Relaxed crystal structures

AuAlS2 (P3221), relaxed in r2SCAN+rVV10:
{"group": "P3_221", "cell": {"a": 6.188, "c": 7.418}, "sites": [["Al", "3a", 0.4476, 0, "2/3"], ["Au", "3b", 0.1437, 0, "1/6"], ["S", "6c", 0.413, 0.3449, 0.7333]]}

LiAuI2 (P3221), relaxed in r2SCAN+rVV10:
{"group": "P3_221", "cell": {"a": 7.169, "c": 8.659}, "sites": [["Li", "3a", 0.4396, 0, "2/3"], ["Au", "3b", 0.1248, 0, "1/6"], ["I", "6c", 0.388, 0.3488, 0.7285]]}

LiAuCl2 (P42/mcm), relaxed in rev-vdW-DF2:
{"group": "P4_2/mcm", "cell": {"a": 5.576, "c": 6.63}, "sites": [["Au", "2a", 0, 0, 0], ["Li", "2d", 0.5, 0.5, 0.25], ["Cl", "4i", 0.2908, 0.2908, 0]]}

AgAuI2 (P3221), relaxed in r2SCAN+rVV10:
{"group": "P3_221", "cell": {"a": 6.747, "c": 9.348}, "sites": [["Ag", "3a", 0.5674, 0, "2/3"], ["Au", "3b", 0.1316, 0, "1/6"], ["I", "6c", 0.3973, 0.3458, 0.7083]]}
